Relaxed structures: Pm-3m TmMg(100) on P4/nmm Ba2OTe(001)

9 cells of TmMg(100) on 5 of Ba2OTe(001), with [001] along [120]; the film is strained by +0.6% and +0.6% in the plane and −0.7% along its normal. The learned potential PET-MAD placed the film on the substrate, for up to three pairs of terminations. DFT then relaxed up to 6 Å on each side of the interface, with the rest of the substrate held and the rest of the film rigid, and the same atoms of each slab alone.

The interface (40 Ba, 36 Mg, 20 O, 20 Te and 36 Tm atoms), relaxed in r2SCAN+rVV10:
152
Lattice="5.0417 10.0835 0 -10.0835 5.0417 0 0 0 46.08" pbc="T T F"
Ba -5.038 2.524 6.53
Ba 0.003 2.524 6.53
Ba -5.038 7.565 6.53
Ba 0.003 7.565 6.53
Ba -5.038 12.607 6.53
Te -7.561 5.045 6.852
Te -2.519 5.045 6.852
Te 2.523 5.045 6.852
Te -2.519 10.087 6.852
Te 2.523 10.087 6.852
O -5.037 2.526 8.91
O 0.005 2.526 8.91
O -5.037 7.567 8.91
O 0.005 7.567 8.91
O -5.037 12.609 8.91
Ba -2.528 2.521 9.811
Ba -5.048 5.042 9.816
Ba -0.006 5.042 9.816
Ba -7.57 7.563 9.811
Ba -2.528 7.563 9.811
Ba 2.514 7.563 9.811
Ba -5.048 10.083 9.816
Ba -0.006 10.083 9.816
Ba 5.036 10.083 9.816
Ba -2.528 12.605 9.811
O -7.563 5.042 10.692
O -2.521 5.042 10.692
O 2.521 5.042 10.692
O -2.521 10.084 10.692
O 2.521 10.084 10.692
Te -5.042 2.521 12.777
Te 0 2.521 12.777
Te -5.042 7.563 12.777
Te 0 7.563 12.777
Te -5.042 12.604 12.777
Ba -7.563 5.042 13.131
Ba -2.521 5.042 13.131
Ba 2.521 5.042 13.131
Ba -2.521 10.084 13.131
Ba 2.521 10.084 13.131
Ba -5.042 2.521 16.446
Ba 0 2.521 16.446
Ba -5.042 7.563 16.446
Ba 0 7.563 16.446
Ba -5.042 12.604 16.446
Te -7.563 5.042 16.8
Te -2.521 5.042 16.8
Te 2.521 5.042 16.8
Te -2.521 10.084 16.8
Te 2.521 10.084 16.8
O -5.042 2.521 18.884
O 0 2.521 18.884
O -5.042 7.563 18.884
O 0 7.563 18.884
O -5.042 12.604 18.884
Ba -2.552 2.531 19.695
Ba 0.008 5.073 19.697
Ba -7.532 7.555 19.696
Ba -5.051 15.095 19.696
Ba -5.042 5.042 19.829
Ba -2.531 7.564 19.794
Ba 2.52 7.564 19.828
Ba -5.043 10.094 19.795
Ba 0 10.075 19.796
Ba -2.512 12.606 19.795
O -2.457 4.994 20.651
O 2.471 4.979 20.651
O -7.629 5.093 20.651
O -2.522 10.085 20.665
O 2.569 10.15 20.651
Te -5.09 2.624 22.79
Te -4.994 7.464 22.788
Te 0.1 7.613 22.792
Te -5.144 12.559 22.786
Ba -7.617 5.045 23.101
Ba -2.47 5.045 23.101
Ba -7.562 10.035 23.101
Ba -2.522 10.086 23.122
Ba 2.522 10.14 23.101
Te 0.001 2.529 24.129
Tm -5.726 3.159 25.947
Tm -4.35 6.949 25.945
Tm 0.628 8.262 25.946
Tm -5.662 11.93 25.944
Tm -2.411 1.791 26.307
Tm -0.737 4.948 26.305
Tm -9.337 5.16 26.309
Tm -7.665 8.315 26.307
Tm -2.517 10.097 26.495
Mg -3.417 4.346 27.853
Mg -6.657 5.762 27.854
Mg 1.817 5.955 27.852
Mg -1.743 7.479 27.93
Mg 3.233 9.194 27.853
Mg -5.133 9.322 27.931
Mg 0.1 10.87 27.932
Mg -3.292 12.712 27.934
Mg 0.004 2.534 28.177
Tm -2.525 1.706 29.798
Tm -5.841 3.332 29.752
Tm -9.253 5.047 29.798
Tm -0.823 5.063 29.797
Tm -4.234 6.777 29.752
Tm -7.551 8.402 29.798
Tm 0.803 8.379 29.752
Tm -2.517 10.095 29.799
Tm -5.837 11.813 29.752
Mg 0.004 2.533 31.608
Mg -3.357 4.214 31.608
Mg -6.718 5.894 31.608
Mg 1.685 5.894 31.608
Mg -1.676 7.575 31.608
Mg -5.038 9.256 31.608
Mg 3.365 9.256 31.608
Mg 0.004 10.936 31.608
Mg -3.357 12.617 31.608
Tm -2.517 1.693 33.463
Tm -5.878 3.374 33.463
Tm -9.239 5.054 33.463
Tm -0.836 5.054 33.463
Tm -4.197 6.735 33.463
Tm -7.559 8.415 33.463
Tm 0.844 8.415 33.463
Tm -2.517 10.096 33.463
Tm -5.878 11.777 33.463
Mg 0.006 2.533 35.357
Mg -3.355 4.213 35.357
Mg -6.716 5.894 35.357
Mg 1.686 5.894 35.357
Mg -1.675 7.574 35.357
Mg -5.036 9.255 35.357
Mg 3.367 9.255 35.357
Mg 0.006 10.936 35.357
Mg -3.355 12.616 35.357
Tm -2.517 1.692 37.291
Tm -5.878 3.372 37.291
Tm -9.239 5.053 37.291
Tm -0.836 5.053 37.291
Tm -4.197 6.733 37.291
Tm -7.559 8.414 37.291
Tm 0.844 8.414 37.291
Tm -2.517 10.094 37.291
Tm -5.878 11.775 37.291
Mg 0.006 2.531 39.271
Mg -3.355 4.212 39.271
Mg -6.717 5.892 39.271
Mg 1.686 5.892 39.271
Mg -1.675 7.573 39.271
Mg -5.036 9.253 39.271
Mg 3.367 9.253 39.271
Mg 0.006 10.934 39.271
Mg -3.355 12.615 39.271

The strained slab of Pm-3m TmMg(100) alone (36 Mg and 36 Tm atoms), relaxed in r2SCAN+rVV10:
72
Lattice="5.0417 10.0835 0 -10.0835 5.0417 0 0 0 26.88" pbc="T T F"
Tm -2.515 1.697 6.993
Tm -5.877 3.378 6.993
Tm -9.238 5.058 6.993
Tm -0.835 5.058 6.993
Tm -4.196 6.739 6.993
Tm -7.557 8.419 6.993
Tm 0.846 8.419 6.993
Tm -2.515 10.1 6.993
Tm -5.877 11.781 6.993
Mg 0.005 2.537 8.767
Mg -3.356 4.218 8.767
Mg -6.717 5.899 8.767
Mg 1.686 5.899 8.767
Mg -1.675 7.579 8.767
Mg -5.036 9.26 8.767
Mg 3.367 9.26 8.767
Mg 0.005 10.94 8.767
Mg -3.356 12.621 8.767
Tm -2.515 1.697 10.602
Tm -5.877 3.378 10.602
Tm -9.238 5.059 10.602
Tm -0.835 5.059 10.602
Tm -4.196 6.739 10.602
Tm -7.557 8.42 10.602
Tm 0.846 8.42 10.602
Tm -2.516 10.1 10.602
Tm -5.877 11.781 10.602
Mg 0.005 2.538 12.465
Mg -3.356 4.218 12.465
Mg -6.717 5.899 12.465
Mg 1.686 5.899 12.465
Mg -1.675 7.579 12.465
Mg -5.036 9.26 12.465
Mg 3.366 9.26 12.465
Mg 0.005 10.941 12.465
Mg -3.356 12.621 12.465
Tm -2.515 1.697 14.321
Tm -5.877 3.378 14.321
Tm -9.238 5.059 14.321
Tm -0.835 5.059 14.321
Tm -4.196 6.739 14.321
Tm -7.557 8.42 14.321
Tm 0.846 8.42 14.321
Tm -2.516 10.1 14.321
Tm -5.877 11.781 14.321
Mg 0.007 2.537 16.214
Mg -3.354 4.218 16.214
Mg -6.715 5.898 16.214
Mg 1.688 5.898 16.214
Mg -1.674 7.579 16.214
Mg -5.035 9.259 16.214
Mg 3.368 9.259 16.214
Mg 0.007 10.94 16.214
Mg -3.354 12.62 16.214
Tm -2.516 1.696 18.149
Tm -5.877 3.376 18.149
Tm -9.238 5.057 18.149
Tm -0.835 5.057 18.149
Tm -4.196 6.737 18.149
Tm -7.557 8.418 18.149
Tm 0.846 8.418 18.149
Tm -2.516 10.099 18.149
Tm -5.877 11.779 18.149
Mg 0.007 2.535 20.128
Mg -3.354 4.216 20.128
Mg -6.715 5.896 20.128
Mg 1.688 5.896 20.128
Mg -1.674 7.577 20.128
Mg -5.035 9.258 20.128
Mg 3.368 9.258 20.128
Mg 0.007 10.938 20.128
Mg -3.354 12.619 20.128

The interface (40 Ba, 36 Mg, 20 O, 20 Te and 36 Tm atoms), relaxed in r2SCAN+rVV10:
152
Lattice="5.0417 10.0835 0 -10.0835 5.0417 0 0 0 46.08" pbc="T T F"
Ba -5.038 2.524 6.614
Ba 0.003 2.524 6.614
Ba -5.038 7.565 6.614
Ba 0.003 7.565 6.614
Ba -5.038 12.607 6.614
Te -7.561 5.045 6.935
Te -2.519 5.045 6.935
Te 2.523 5.045 6.935
Te -2.519 10.087 6.935
Te 2.523 10.087 6.935
O -5.037 2.526 8.994
O 0.005 2.526 8.994
O -5.037 7.567 8.994
O 0.005 7.567 8.994
O -5.037 12.609 8.994
Ba -2.528 2.521 9.895
Ba -5.048 5.042 9.899
Ba -0.006 5.042 9.899
Ba -7.57 7.563 9.895
Ba -2.528 7.563 9.895
Ba 2.514 7.563 9.895
Ba -5.048 10.083 9.899
Ba -0.006 10.083 9.899
Ba 5.036 10.083 9.899
Ba -2.528 12.605 9.895
O -7.563 5.042 10.776
O -2.521 5.042 10.776
O 2.521 5.042 10.776
O -2.521 10.084 10.776
O 2.521 10.084 10.776
Te -5.042 2.521 12.861
Te 0 2.521 12.861
Te -5.042 7.563 12.861
Te 0 7.563 12.861
Te -5.042 12.604 12.861
Ba -7.563 5.042 13.215
Ba -2.521 5.042 13.215
Ba 2.521 5.042 13.215
Ba -2.521 10.084 13.215
Ba 2.521 10.084 13.215
Ba -5.042 2.521 16.529
Ba 0 2.521 16.529
Ba -5.042 7.563 16.529
Ba 0 7.563 16.529
Ba -5.042 12.604 16.529
Te -7.563 5.042 16.883
Te -2.521 5.042 16.883
Te 2.521 5.042 16.883
Te -2.521 10.084 16.883
Te 2.521 10.084 16.883
O -5.042 2.521 18.968
O 0 2.521 18.968
O -5.042 7.563 18.968
O 0 7.563 18.968
O -5.042 12.604 18.968
Ba -2.514 2.52 19.849
Ba -0.005 5.027 19.849
Ba -2.527 7.55 19.845
Ba -5.061 10.083 19.845
Ba -0.002 10.081 19.847
Ba -2.525 12.61 19.846
Ba -0.013 0.01 19.852
Ba -5.052 5.039 19.862
Ba -7.58 7.553 19.851
Ba 2.515 7.56 19.861
O -2.535 10.078 20.729
O -7.582 5.032 20.753
O -2.53 5.038 20.752
O 2.51 5.032 20.751
O 2.504 10.084 20.753
Te -0.013 2.514 22.704
Te -5.125 2.563 22.839
Te -5 7.503 22.827
Te 0.028 7.619 22.83
Te -5.114 12.536 22.834
Ba -2.541 10.077 23.128
Ba -2.526 4.989 23.174
Ba 2.455 5.02 23.175
Ba -7.594 5.084 23.179
Ba 2.549 10.088 23.178
Mg -5.665 2.889 25.832
Mg -4.569 7.149 25.821
Mg 0.319 8.091 25.825
Mg -5.498 12.043 25.825
Mg -2.466 1.824 26.398
Mg -0.761 4.858 26.399
Mg -9.505 5.174 26.38
Mg -7.827 8.202 26.377
Mg -2.619 10.059 26.507
Tm -3.509 4.24 28.128
Tm -6.757 5.799 28.116
Tm 1.653 5.911 28.123
Tm 3.212 9.16 28.121
Tm -5.206 9.299 28.149
Tm -1.851 7.472 28.151
Tm -0.03 10.813 28.158
Tm -3.364 12.648 28.157
Tm -0.095 2.489 28.37
Mg -2.645 1.657 30.008
Mg -5.943 3.309 30.047
Mg -9.337 4.985 30.009
Mg -0.927 5.046 30.006
Mg -4.325 6.727 30.044
Mg 0.721 8.344 30.046
Mg -7.625 8.372 30.008
Mg -2.617 10.056 29.963
Mg -5.945 11.768 30.045
Tm -0.092 2.495 31.848
Tm -3.454 4.175 31.848
Tm -6.815 5.856 31.848
Tm 1.588 5.856 31.848
Tm -1.773 7.536 31.848
Tm -5.134 9.217 31.848
Tm 3.269 9.217 31.848
Tm -0.092 10.898 31.848
Tm -3.454 12.578 31.848
Mg -2.613 1.654 33.704
Mg -5.974 3.335 33.704
Mg -9.336 5.016 33.704
Mg -0.933 5.016 33.704
Mg -4.294 6.696 33.704
Mg -7.655 8.377 33.704
Mg 0.748 8.377 33.704
Mg -2.613 10.057 33.704
Mg -5.974 11.738 33.704
Tm -0.096 2.495 35.633
Tm -3.457 4.175 35.633
Tm -6.819 5.856 35.633
Tm 1.584 5.856 35.633
Tm -1.777 7.537 35.633
Tm -5.138 9.217 35.633
Tm 3.265 9.217 35.633
Tm -0.096 10.898 35.633
Tm -3.457 12.578 35.633
Mg -2.612 1.656 37.551
Mg -5.973 3.337 37.551
Mg -9.334 5.017 37.551
Mg -0.931 5.017 37.551
Mg -4.293 6.698 37.551
Mg -7.654 8.379 37.551
Mg 0.749 8.379 37.551
Mg -2.612 10.059 37.551
Mg -5.973 11.74 37.551
Tm -0.092 2.494 39.415
Tm -3.453 4.174 39.415
Tm -6.814 5.855 39.415
Tm 1.589 5.855 39.415
Tm -1.772 7.536 39.415
Tm -5.133 9.216 39.415
Tm 3.269 9.216 39.415
Tm -0.092 10.897 39.415
Tm -3.453 12.577 39.415

The strained slab of Pm-3m TmMg(100) alone (36 Mg and 36 Tm atoms), relaxed in r2SCAN+rVV10:
72
Lattice="5.0417 10.0835 0 -10.0835 5.0417 0 0 0 26.88" pbc="T T F"
Mg -2.631 1.649 6.886
Mg -5.99 3.331 6.884
Mg -9.354 5.014 6.885
Mg -0.947 5.015 6.887
Mg -4.308 6.694 6.884
Mg -7.676 8.375 6.885
Mg 0.729 8.374 6.888
Mg -2.626 10.05 6.885
Mg -5.995 11.736 6.884
Tm -0.11 2.492 8.868
Tm -3.471 4.172 8.867
Tm -6.831 5.853 8.866
Tm 1.572 5.853 8.87
Tm -1.791 7.533 8.87
Tm -5.151 9.214 8.867
Tm 3.252 9.214 8.869
Tm -0.11 10.896 8.869
Tm -3.47 12.575 8.866
Mg -2.631 1.652 10.732
Mg -5.992 3.333 10.731
Mg -9.352 5.013 10.731
Mg -0.95 5.013 10.732
Mg -4.312 6.693 10.731
Mg -7.672 8.373 10.731
Mg 0.731 8.374 10.732
Mg -2.631 10.055 10.732
Mg -5.99 11.735 10.731
Tm -0.11 2.492 12.566
Tm -3.471 4.173 12.566
Tm -6.832 5.853 12.566
Tm 1.571 5.853 12.566
Tm -1.79 7.534 12.566
Tm -5.151 9.214 12.566
Tm 3.252 9.215 12.566
Tm -0.11 10.895 12.566
Tm -3.471 12.576 12.566
Mg -2.631 1.652 14.421
Mg -5.992 3.332 14.421
Mg -9.353 5.013 14.421
Mg -0.95 5.013 14.421
Mg -4.311 6.694 14.421
Mg -7.672 8.374 14.421
Mg 0.731 8.374 14.421
Mg -2.631 10.055 14.421
Mg -5.992 11.735 14.421
Tm -0.113 2.492 16.351
Tm -3.474 4.173 16.351
Tm -6.836 5.853 16.351
Tm 1.567 5.853 16.351
Tm -1.794 7.534 16.351
Tm -5.155 9.215 16.351
Tm 3.248 9.215 16.351
Tm -0.113 10.895 16.351
Tm -3.474 12.576 16.351
Mg -2.629 1.654 18.268
Mg -5.99 3.334 18.268
Mg -9.351 5.015 18.268
Mg -0.948 5.015 18.268
Mg -4.31 6.695 18.268
Mg -7.671 8.376 18.268
Mg 0.732 8.376 18.268
Mg -2.629 10.057 18.268
Mg -5.99 11.737 18.268
Tm -0.109 2.491 20.133
Tm -3.47 4.172 20.133
Tm -6.831 5.853 20.133
Tm 1.572 5.853 20.133
Tm -1.789 7.533 20.133
Tm -5.151 9.214 20.133
Tm 3.252 9.214 20.133
Tm -0.109 10.894 20.133
Tm -3.47 12.575 20.133
